Relaxed structures: Pm-3n W(110) on Pm-3n Nb3Pt(110)

1 cell of W(110) on 1 of Nb3Pt(110), with [001] along [001]; the film is strained by +2.4% and +2.4% in the plane and −1.7% along its normal. The learned potential PET-MAD placed the film on the substrate, for up to three pairs of terminations. DFT then relaxed up to 6 Å on each side of the interface, with the rest of the substrate held and the rest of the film rigid, and the same atoms of each slab alone.

The interface (Nb24Pt8W32), relaxed in r2SCAN+rVV10:
64
Lattice="5.1591 0 0 0 7.2961 0 0 0 40.32" pbc="T T F"
Nb 2.607 1.014 6.553
Nb 0.029 2.618 6.559
Pt 0.007 0.015 7.412
Pt 2.588 3.623 7.405
Nb 5.158 4.519 8.156
Nb 2.575 6.427 8.153
Nb 1.295 1.821 9.179
Nb 3.875 1.83 9.179
Nb 2.575 4.619 9.988
Nb 5.155 6.319 10
Pt 0.003 3.664 10.945
Pt 2.58 7.28 10.941
Nb 0 0.912 11.837
Nb 2.58 2.736 11.837
Nb 1.29 5.472 12.749
Nb 3.869 5.472 12.749
Nb 2.58 0.912 13.661
Nb 0 2.736 13.661
Pt 0 0 14.573
Pt 2.58 3.648 14.573
Nb 5.157 4.573 15.479
Nb 2.578 6.371 15.478
Nb 1.287 1.825 16.403
Nb 3.867 1.823 16.404
Nb 2.575 4.578 17.315
Nb 5.154 6.366 17.316
Pt 2.574 0.016 18.198
Pt 5.154 3.632 18.198
Nb 5.154 0.891 19.153
Nb 2.574 2.757 19.153
Nb 1.284 5.473 20.073
Nb 3.864 5.473 20.072
W 2.573 0.934 20.944
W 5.153 2.715 20.944
W 5.152 0.015 21.831
W 2.573 3.634 21.831
W 5.151 4.539 22.71
W 2.572 6.406 22.71
W 1.282 1.825 23.583
W 3.862 1.825 23.584
W 2.572 4.56 24.452
W 5.152 6.385 24.452
W 2.572 0 25.329
W 5.152 3.65 25.329
W 5.15 0.903 26.216
W 2.572 2.745 26.215
W 1.284 5.475 27.081
W 3.86 5.471 27.084
W 2.572 0.907 27.95
W 5.152 2.744 27.948
W 5.153 0 28.835
W 2.57 3.65 28.834
W 5.149 4.543 29.723
W 2.572 6.402 29.723
W 1.282 1.825 30.577
W 3.862 1.824 30.579
W 2.572 4.514 31.441
W 5.151 6.43 31.443
W 2.57 0.048 32.413
W 0 3.597 32.413
W 5.145 0.993 33.139
W 2.579 2.65 33.136
W 1.29 5.468 33.824
W 3.871 5.472 33.819

The strained slab of Pm-3n W(110) alone (W32), relaxed in r2SCAN+rVV10:
32
Lattice="5.1591 0 0 0 7.2961 0 0 0 25.6" pbc="T T F"
W 2.556 1.257 6.471
W 5.135 2.396 6.472
W 2.562 3.693 7.073
W 5.143 7.256 7.072
W 5.146 4.537 7.946
W 2.566 6.413 7.945
W 1.279 1.827 8.915
W 3.859 1.826 8.915
W 2.561 4.553 9.681
W 5.141 6.396 9.681
W 5.142 3.658 10.595
W 2.563 7.292 10.595
W 5.142 0.905 11.478
W 2.565 2.747 11.477
W 1.276 5.477 12.342
W 3.852 5.473 12.346
W 2.564 0.909 13.211
W 5.144 2.746 13.21
W 5.145 0.002 14.097
W 2.562 3.652 14.095
W 5.141 4.545 14.984
W 2.564 6.404 14.985
W 1.274 1.827 15.839
W 3.854 1.826 15.841
W 2.564 4.516 16.703
W 5.143 6.432 16.704
W 2.562 0.05 17.674
W 5.151 3.599 17.675
W 5.137 0.995 18.4
W 2.571 2.652 18.398
W 1.282 5.47 19.085
W 3.863 5.474 19.081

The interface (Nb24Pt8W32), relaxed in r2SCAN+rVV10:
64
Lattice="5.1591 0 0 0 7.2961 0 0 0 40.96" pbc="T T F"
Nb 1.291 1.826 6.726
Nb 3.869 1.814 6.725
Nb 2.585 4.58 7.433
Nb 0.003 6.351 7.438
Pt 5.155 3.736 8.228
Pt 2.574 7.199 8.226
Nb 5.154 0.879 9.201
Nb 2.575 2.762 9.2
Nb 1.295 5.465 10.126
Nb 3.875 5.473 10.129
Nb 2.573 0.902 10.984
Nb 5.155 2.745 10.986
Pt 0 0 11.92
Pt 2.58 3.648 11.92
Nb 0 4.56 12.832
Nb 2.58 6.384 12.832
Nb 1.29 1.824 13.744
Nb 3.869 1.824 13.744
Nb 2.58 4.56 14.656
Nb 0 6.384 14.656
Pt 5.158 3.645 15.582
Pt 2.578 7.286 15.563
Nb 2.577 2.715 16.411
Nb 5.156 0.899 16.527
Nb 1.281 5.478 17.389
Nb 3.87 5.477 17.395
Nb 2.572 0.968 18.294
Nb 5.157 2.715 18.403
Pt 2.575 3.643 19.048
Pt 0 7.274 19.234
Nb 2.585 6.308 19.954
Nb 0.01 4.646 20.347
W 3.881 1.825 20.949
W 1.252 1.822 20.959
W 2.6 4.226 21.622
W 1.345 6.694 22.404
W 3.942 6.689 22.381
W 0.032 3.807 22.984
W 2.612 2.214 23.31
W 0.035 1.237 23.978
W 2.614 4.892 24.126
W 2.621 0.304 24.934
W 0.033 5.716 24.901
W 1.318 3.01 25.782
W 3.909 3.012 25.783
W 0.039 0.28 26.649
W 2.617 5.739 26.65
W 2.616 1.186 27.534
W 0.039 4.832 27.535
W 0.036 2.087 28.42
W 2.618 3.929 28.418
W 1.331 6.67 29.297
W 3.905 6.666 29.298
W 0.035 3.95 30.125
W 2.614 2.057 30.154
W 0.039 1.186 30.998
W 2.618 4.861 31.013
W 0.042 5.776 31.964
W 2.621 0.281 32.066
W 1.34 3.037 32.622
W 3.917 3.038 32.622
W 0.053 0.493 33.417
W 2.623 5.461 33.563
W 0.04 4.885 34.267

The strained slab of Pm-3n W(110) alone (W32), relaxed in r2SCAN+rVV10:
32
Lattice="5.1591 0 0 0 7.2961 0 0 0 26.88" pbc="T T F"
W 2.687 1.266 6.667
W 0.065 1.715 7.418
W 2.909 4.098 7.527
W 1.376 6.648 8.35
W 3.925 6.615 8.283
W 0.044 3.888 8.931
W 2.632 2.106 9.004
W 0.024 1.147 9.964
W 2.602 4.796 9.968
W 2.599 0.264 10.838
W 0.005 5.678 10.812
W 1.31 2.988 11.695
W 3.904 2.987 11.696
W 0.027 0.24 12.556
W 2.606 5.699 12.558
W 2.604 1.146 13.442
W 0.028 4.792 13.443
W 0.025 2.048 14.328
W 2.607 3.89 14.326
W 1.319 6.63 15.205
W 3.893 6.627 15.206
W 0.023 3.91 16.032
W 2.603 2.018 16.062
W 0.028 1.147 16.906
W 2.607 4.821 16.921
W 0.03 5.736 17.872
W 2.61 0.241 17.974
W 1.329 2.997 18.53
W 3.905 2.999 18.53
W 0.041 0.453 19.325
W 2.612 5.421 19.471
W 0.029 4.845 20.174

The interface (Nb24Pt8W32), relaxed in r2SCAN+rVV10:
64
Lattice="5.1591 0 0 0 7.2961 0 0 0 40.32" pbc="T T F"
Nb 1.291 1.826 6.619
Nb 3.869 1.814 6.618
Nb 2.585 4.58 7.325
Nb 0.003 6.351 7.33
Pt 5.155 3.736 8.121
Pt 2.574 7.199 8.118
Nb 5.154 0.879 9.093
Nb 2.575 2.762 9.093
Nb 1.295 5.465 10.019
Nb 3.875 5.473 10.021
Nb 2.573 0.902 10.876
Nb 5.155 2.745 10.878
Pt 0 0 11.812
Pt 2.58 3.648 11.812
Nb 0 4.56 12.724
Nb 2.58 6.384 12.724
Nb 1.29 1.824 13.636
Nb 3.869 1.824 13.636
Nb 2.58 4.56 14.548
Nb 0 6.384 14.548
Pt 2.572 0.002 15.452
Pt 5.152 3.646 15.452
Nb 5.135 0.934 16.361
Nb 2.556 2.714 16.361
Nb 1.329 5.45 17.285
Nb 3.908 5.493 17.285
Nb 2.555 0.878 18.209
Nb 5.135 2.77 18.209
Pt 0.044 0.099 19.033
Pt 2.624 3.549 19.033
Nb 0.062 4.841 20.042
Nb 2.641 6.103 20.042
W 3.516 1.222 20.891
W 0.937 2.426 20.891
W 3.455 3.676 21.746
W 0.876 7.267 21.746
W 0.908 4.497 22.675
W 3.487 6.446 22.675
W 2.239 1.821 23.53
W 4.818 1.826 23.53
W 3.529 4.554 24.38
W 0.949 6.389 24.38
W 3.53 0 25.268
W 0.95 3.647 25.268
W 0.949 0.902 26.147
W 3.53 2.744 26.145
W 2.242 5.474 27.011
W 4.818 5.47 27.015
W 3.53 0.906 27.88
W 0.951 2.742 27.878
W 3.528 3.648 28.764
W 0.952 7.295 28.765
W 0.948 4.542 29.653
W 3.53 6.401 29.653
W 2.24 1.824 30.507
W 4.82 1.823 30.509
W 3.53 4.513 31.371
W 0.95 6.429 31.373
W 3.528 0.046 32.343
W 0.958 3.596 32.343
W 0.944 0.991 33.069
W 3.537 2.649 33.067
W 4.829 5.471 33.749
W 2.248 5.467 33.754
